Relaxed structures from a DFT study of Cl substituting for Si at the coincidence interface of Si-terminated CoSi2(111) with Ru(0001)

They can include metastable forms and reference structures, such as a clean host or a free molecule. Learned potentials proposed many of the starting structures, and made any amorphous part.

A periodic cell (ClCo35Ru52Si69), relaxed in r2SCAN with the first 34 atoms held:
157
Lattice="9.3964 3.255 0 -7.5171 6.51 0 5.6379 -1.085 23.7908" pbc="T T T"
Ru 3.912 2.855 18.976
Ru 2.38 4.944 18.976
Ru 4.955 5.226 18.976
Ru 8.289 0.727 19.127
Ru 1.214 2.445 19.085
Ru 6.659 3.095 19.085
Ru 12.126 3.571 19.127
Ru 7.745 5.472 19.127
Ru 3.374 7.486 19.085
Ru 5.478 0.576 19.239
Ru -0.377 4.727 19.239
Ru 6.146 7.722 19.239
Ru 9.387 3.257 19.702
Si 7.393 1.989 21.032
Si 11.482 2.164 21.032
Si -1.889 5.427 21.043
Si 9.285 5.617 21.032
Si 3.792 1.95 21.06
Si 1.656 5.5 21.06
Si 5.798 5.575 21.06
Co 3.749 4.342 21.362
Co 9.461 1.158 21.522
Co 7.531 4.242 21.522
Co 11.167 4.371 21.522
Co 5.596 1.034 21.928
Co -0.04 4.396 21.928
Co 5.69 7.596 21.928
Si 1.897 3.27 22.482
Si 5.603 3.274 22.482
Si 9.387 3.257 22.494
Si 3.747 6.482 22.482
Si 7.528 0.05 22.628
Si 13.093 3.25 22.628
Si 7.539 6.47 22.628
Si -1.909 5.428 0.12
Si 3.751 2.187 0.169
Si 1.85 5.406 0.17
Si 5.588 5.44 0.167
Si -0.038 2.177 0.36
Si -5.674 5.436 0.362
Si -0.034 8.681 0.36
Co -3.753 4.332 0.965
Co 3.724 4.342 0.957
Co -0.048 4.391 0.969
Co -1.946 7.563 0.969
Co 1.883 1.119 1.072
Co 7.439 4.364 1.07
Co 1.846 7.552 1.071
Si 5.568 3.234 1.774
Si -1.906 3.282 1.797
Si 1.833 3.3 1.776
Si 9.355 3.259 1.803
Si -3.785 6.487 1.796
Si -0.066 6.516 1.806
Si 3.753 6.495 1.773
Si 1.814 1.099 3.35
Si -3.825 4.346 3.295
Si 3.696 4.345 3.281
Si -0.065 4.356 3.297
Si 7.441 4.352 3.348
Si -1.946 7.597 3.298
Si 1.805 7.599 3.351
Co -1.954 3.274 4.081
Co 1.82 3.277 4.066
Co 5.557 3.254 4.063
Co 9.322 3.264 4.079
Co -3.824 6.516 4.083
Co -0.076 6.513 4.098
Co 3.685 6.501 4.063
Si -0.072 2.186 4.803
Si 7.437 2.176 4.836
Si 5.559 5.428 4.839
Si 3.688 8.677 4.801
Si 3.684 2.177 4.858
Si -1.955 5.434 4.851
Si 1.799 5.43 4.874
Si 5.535 3.266 6.349
Si -2.008 3.28 6.371
Si 1.801 3.266 6.354
Si 9.291 3.27 6.361
Si -3.841 6.541 6.372
Si -0.083 6.513 6.389
Si 3.634 6.496 6.359
Co -0.102 2.219 7.078
Co 7.397 2.182 7.134
Co 3.666 8.671 7.075
Co 3.679 2.208 7.186
Co 1.767 5.395 7.214
Co 5.493 5.415 7.15
Co -1.976 5.455 7.151
Si 1.786 1.082 7.821
Si 7.415 4.366 7.851
Si 1.78 7.602 7.862
Si 5.536 7.598 7.881
Si 5.533 1.125 7.97
Si 3.613 4.332 7.999
Si -0.133 4.356 7.993
Si -0.029 2.131 9.282
Si 3.671 8.682 9.324
Si 7.427 2.202 9.39
Si 5.363 5.359 9.391
Si -1.994 5.573 9.38
Si 3.65 2.213 9.481
Si 1.762 5.398 9.513
Co 1.769 1.064 10.072
Co 7.429 4.393 10.112
Co 1.771 7.625 10.116
Co 5.545 7.594 10.151
Co 5.492 1.094 10.405
Co -0.162 4.376 10.378
Co 3.624 4.338 10.624
Si 3.52 -0.03 10.926
Si 5.709 3.231 10.892
Si 9.307 3.266 10.931
Cl 7.309 6.456 10.885
Si -0.065 6.617 10.92
Si 3.63 6.745 10.919
Si 1.587 3.088 10.963
Ru 1.368 0.925 12.733
Ru 7.928 3.932 12.83
Ru 2.044 8.119 12.769
Ru 4.821 8.348 12.843
Ru 4.146 1.186 12.899
Ru 6.736 1.444 12.864
Ru -0.245 3.169 12.912
Ru -1.848 5.462 12.889
Ru 0.856 5.598 12.879
Ru 2.559 3.468 12.999
Ru 5.136 3.729 13.022
Ru 3.622 5.827 13.009
Ru 6.417 6.194 13.009
Ru 2.754 0.23 14.909
Ru 1.142 2.444 14.925
Ru 9.416 3.246 14.885
Ru 0.731 7.262 14.908
Ru 3.457 7.562 14.931
Ru 5.527 0.486 14.959
Ru 3.931 2.695 15.019
Ru 6.716 3.001 14.959
Ru -0.448 4.752 14.961
Ru 2.262 5.013 15.012
Ru 5.1 5.308 15.024
Ru 7.84 5.492 14.976
Ru 6.235 7.807 14.985
Ru 4.074 1.119 17.05
Ru 9.522 1.708 17.043
Ru 2.424 3.375 16.961
Ru 5.257 3.666 16.97
Ru 10.679 4.133 17.045
Ru 3.587 5.981 16.963
Ru 6.806 1.426 17.081
Ru -0.278 3.16 17.085
Ru 8.015 3.904 17.068
Ru -1.877 5.43 17.135
Ru 0.814 5.676 17.05
Ru 6.385 6.235 17.064
Ru 4.755 8.438 17.081

A slab (ClCo35Ru52Si69), relaxed in r2SCAN with the first 34 atoms held:
157
Lattice="9.3964 3.255 0 -7.5171 6.51 0 0 0 34.78" pbc="T T F"
Ru 3.912 2.855 12.574
Ru 2.38 4.944 12.574
Ru 4.955 5.226 12.574
Ru -1.651 2.217 12.725
Ru 1.214 2.445 12.683
Ru 6.659 3.095 12.683
Ru -4.788 6.826 12.725
Ru 0.772 7.237 12.725
Ru 3.374 7.486 12.683
Ru -3.25 4.467 12.837
Ru -0.377 4.727 12.837
Ru -2.039 7.086 12.837
Ru 9.387 3.257 13.3
Si -0.111 2.362 14.631
Si -5.432 5.419 14.631
Si -1.889 5.427 14.641
Si -0.124 8.499 14.631
Si 3.792 1.951 14.658
Si 1.656 5.5 14.658
Si 5.798 5.575 14.658
Co 3.749 4.342 14.96
Co 1.771 1.116 15.12
Co 7.531 4.242 15.12
Co 1.944 7.668 15.12
Co -3.706 4.341 15.526
Co -0.04 4.396 15.526
Co -1.921 7.544 15.526
Si 1.897 3.27 16.08
Si 5.603 3.274 16.08
Si 9.387 3.257 16.092
Si 3.747 6.482 16.08
Si -1.857 3.215 16.226
Si -3.821 6.505 16.226
Si 0.011 6.56 16.226
Ru 1.297 0.908 6.505
Ru -3.038 2.942 6.518
Ru -0.306 3.17 6.52
Ru 2.449 3.412 6.504
Ru 5.206 3.677 6.504
Ru 7.95 3.932 6.505
Ru -4.63 5.183 6.521
Ru -1.886 5.425 6.523
Ru 0.841 5.671 6.518
Ru 3.6 5.933 6.504
Ru -3.463 7.665 6.517
Ru -0.722 7.923 6.519
Ru 2.006 8.182 6.505
Ru -1.592 2.255 8.54
Ru 1.123 2.482 8.517
Ru 3.912 2.736 8.514
Ru 6.674 2.994 8.517
Ru 9.387 3.256 8.534
Ru 2.28 5.003 8.514
Ru 5.059 5.282 8.514
Ru -4.779 6.754 8.539
Ru 0.709 7.266 8.539
Ru 3.455 7.546 8.518
Ru -3.184 4.534 8.562
Ru -0.466 4.75 8.563
Ru -2.012 6.995 8.562
Ru 2.43 3.394 10.542
Ru 5.231 3.674 10.543
Ru 3.588 5.96 10.543
Ru -3.04 2.961 10.634
Ru 0.824 5.664 10.635
Ru -3.448 7.659 10.634
Ru 1.266 0.893 10.66
Ru -0.296 3.168 10.681
Ru 7.978 3.916 10.662
Ru -4.642 5.178 10.682
Ru -1.888 5.429 10.723
Ru -0.728 7.937 10.682
Ru 2.003 8.217 10.661
Si 3.748 4.343 17.512
Si 1.85 1.098 17.563
Si 7.509 4.319 17.562
Si 1.89 7.613 17.562
Si -3.766 4.338 17.753
Si -0.005 4.345 17.753
Si -1.893 7.598 17.753
Co 1.918 3.243 18.369
Co 5.613 3.304 18.366
Co 9.387 3.26 18.359
Co 3.713 6.479 18.367
Co -1.882 3.21 18.473
Co -3.809 6.53 18.474
Co 0.03 6.538 18.472
Si 0.029 2.159 19.188
Si 3.766 2.192 19.209
Si -5.677 5.403 19.179
Si -1.887 5.426 19.212
Si 1.881 5.398 19.208
Si 5.6 5.432 19.202
Si -0.016 8.721 19.176
Si -0.006 0.008 20.691
Si 1.882 3.253 20.708
Si 5.626 3.265 20.702
Si 3.743 6.508 20.703
Si -1.885 3.254 20.761
Si -3.766 6.513 20.762
Si -0.001 6.51 20.759
Co 0.005 2.172 21.486
Co 3.754 2.175 21.505
Co -5.656 5.423 21.474
Co -1.882 5.424 21.501
Co 1.88 5.414 21.504
Co 5.617 5.429 21.493
Co -0.007 8.695 21.461
Si -3.773 4.342 22.246
Si 7.51 4.344 22.234
Si -1.878 7.602 22.241
Si 1.865 7.596 22.233
Si 1.87 1.081 22.264
Si -0.001 4.339 22.271
Si 3.754 4.334 22.271
Si -0.004 2.193 23.797
Si 3.735 2.156 23.809
Si -5.648 5.423 23.779
Si -1.885 5.425 23.793
Si 1.895 5.411 23.808
Si 5.63 5.427 23.791
Si -0.006 8.686 23.764
Co -3.768 4.342 24.548
Co 7.51 4.349 24.529
Co -1.883 7.592 24.536
Co 1.873 7.593 24.528
Co 1.845 1.071 24.578
Co 3.777 4.316 24.584
Co 0.002 4.368 24.586
Si 1.874 3.249 25.343
Si -1.878 3.275 25.324
Si -3.783 6.507 25.324
Si 3.762 6.493 25.318
Si 5.656 3.239 25.36
Si -0.001 6.532 25.366
Si 1.849 9.753 25.354
Si -3.763 4.34 26.848
Si 7.515 4.422 26.78
Si -1.954 7.553 26.785
Si 1.941 7.552 26.78
Si 1.786 1.041 26.889
Si 3.834 4.282 26.895
Si 0.002 4.433 26.893
Co -1.863 3.281 27.62
Co 1.875 3.251 27.62
Co -3.799 6.513 27.619
Co 3.765 6.475 27.612
Co 5.779 3.168 27.689
Co -0.001 6.675 27.699
Co 1.727 9.681 27.685
Si 0.002 2.183 28.25
Si 3.738 2.165 28.249
Si 1.884 5.407 28.249
Si -5.639 5.398 28.267
Si -1.908 5.431 28.276
Si 5.651 5.442 28.27
Cl -0.001 8.679 29.036

A slab (ClCo35Ru52Si69), relaxed in r2SCAN with the first 34 atoms held:
157
Lattice="9.3964 3.255 0 -7.5171 6.51 0 0 0 34.78" pbc="T T F"
Ru 3.912 2.855 12.574
Ru 2.38 4.944 12.574
Ru 4.955 5.226 12.574
Ru -1.651 2.217 12.725
Ru 1.214 2.445 12.683
Ru 6.659 3.095 12.683
Ru -4.788 6.826 12.725
Ru 0.772 7.237 12.725
Ru 3.374 7.486 12.683
Ru -3.25 4.467 12.837
Ru -0.377 4.727 12.837
Ru -2.039 7.086 12.837
Ru 9.387 3.257 13.3
Si -0.111 2.362 14.631
Si -5.432 5.419 14.631
Si -1.889 5.427 14.641
Si -0.124 8.499 14.631
Si 3.792 1.951 14.658
Si 1.656 5.5 14.658
Si 5.798 5.575 14.658
Co 3.749 4.342 14.96
Co 1.771 1.116 15.12
Co 7.531 4.242 15.12
Co 1.944 7.668 15.12
Co -3.706 4.341 15.526
Co -0.04 4.396 15.526
Co -1.921 7.544 15.526
Si 1.897 3.27 16.08
Si 5.603 3.274 16.08
Si 9.387 3.257 16.092
Si 3.747 6.482 16.08
Si -1.857 3.215 16.226
Si -3.821 6.505 16.226
Si 0.011 6.56 16.226
Cl 0.989 4.089 4.582
Ru 1.302 0.859 6.51
Ru -3.065 2.939 6.518
Ru -0.281 3.171 6.519
Ru 2.429 3.432 6.494
Ru 5.232 3.673 6.504
Ru 7.935 3.907 6.503
Ru -4.63 5.179 6.523
Ru -1.935 5.445 6.525
Ru 0.834 5.648 6.51
Ru 3.643 5.962 6.505
Ru -3.452 7.647 6.519
Ru -0.733 7.94 6.519
Ru 2.013 8.2 6.505
Ru -1.603 2.246 8.535
Ru 1.134 2.467 8.521
Ru 3.919 2.735 8.506
Ru 6.676 2.991 8.517
Ru 9.388 3.254 8.531
Ru 2.289 5.011 8.516
Ru 5.062 5.284 8.514
Ru -4.78 6.755 8.544
Ru 0.707 7.272 8.533
Ru 3.451 7.543 8.521
Ru -3.178 4.532 8.568
Ru -0.479 4.755 8.566
Ru -2.015 6.992 8.559
Ru 2.433 3.396 10.536
Ru 5.231 3.675 10.544
Ru 3.589 5.957 10.543
Ru -3.037 2.959 10.638
Ru 0.827 5.666 10.626
Ru -3.449 7.662 10.636
Ru 1.262 0.895 10.66
Ru -0.296 3.163 10.67
Ru 7.982 3.916 10.665
Ru -4.642 5.177 10.685
Ru -1.887 5.43 10.725
Ru -0.729 7.932 10.684
Ru 2.001 8.215 10.663
Si 3.746 4.343 17.511
Si 1.849 1.097 17.562
Si 7.507 4.318 17.562
Si 1.888 7.61 17.563
Si -3.768 4.336 17.752
Si -0.007 4.342 17.753
Si -1.896 7.596 17.754
Co 1.916 3.241 18.369
Co 5.61 3.304 18.365
Co 9.386 3.257 18.358
Co 3.712 6.477 18.369
Co -1.885 3.209 18.474
Co -3.812 6.528 18.474
Co 0.026 6.535 18.47
Si 0.026 2.156 19.187
Si 3.764 2.189 19.209
Si -5.68 5.4 19.184
Si -1.891 5.424 19.215
Si 1.877 5.396 19.208
Si 5.599 5.43 19.206
Si -0.019 8.72 19.173
Si 1.877 3.249 20.707
Si 5.624 3.264 20.7
Si 9.386 3.255 20.689
Si 3.738 6.504 20.705
Si -1.89 3.25 20.76
Si -3.771 6.51 20.762
Si -0.009 6.506 20.757
Co 0.001 2.161 21.484
Co 3.753 2.175 21.505
Co -5.661 5.417 21.481
Co -1.889 5.421 21.507
Co 1.87 5.411 21.504
Co 5.614 5.426 21.5
Co -0.013 8.689 21.458
Si 7.506 4.339 22.234
Si -1.884 7.598 22.243
Si 1.858 7.592 22.234
Si 1.871 1.077 22.254
Si -3.778 4.339 22.257
Si -0.01 4.328 22.262
Si 3.746 4.336 22.262
Si -0.006 2.171 23.795
Si 3.743 2.164 23.806
Si -5.648 5.418 23.787
Si -1.893 5.415 23.801
Si 1.872 5.412 23.806
Si 5.622 5.427 23.798
Si -0.013 8.68 23.759
Co 7.503 4.339 24.532
Co -1.885 7.587 24.541
Co 1.864 7.591 24.532
Co 1.864 1.07 24.567
Co -3.774 4.337 24.566
Co -0.013 4.34 24.575
Co 3.756 4.331 24.574
Si -1.889 3.246 25.338
Si 1.868 3.244 25.326
Si 5.639 3.24 25.322
Si -3.767 6.509 25.34
Si -0.008 6.512 25.328
Si 3.739 6.504 25.333
Si 1.855 9.755 25.315
Si 7.504 4.351 26.824
Si -1.903 7.578 26.83
Si 1.877 7.582 26.824
Si 1.823 1.054 26.87
Si -3.77 4.334 26.861
Si 3.787 4.304 26.876
Si -0.011 4.38 26.876
Co 1.867 3.244 27.601
Co 5.675 3.217 27.597
Co -1.886 3.255 27.629
Co -3.781 6.505 27.629
Co 3.748 6.491 27.62
Co -0.008 6.557 27.605
Co 1.816 9.73 27.59
Si 0.003 2.174 28.23
Si 3.727 2.168 28.231
Si -5.646 5.414 28.244
Si 1.874 5.393 28.231
Si 5.623 5.424 28.246
Si -1.897 5.411 28.253
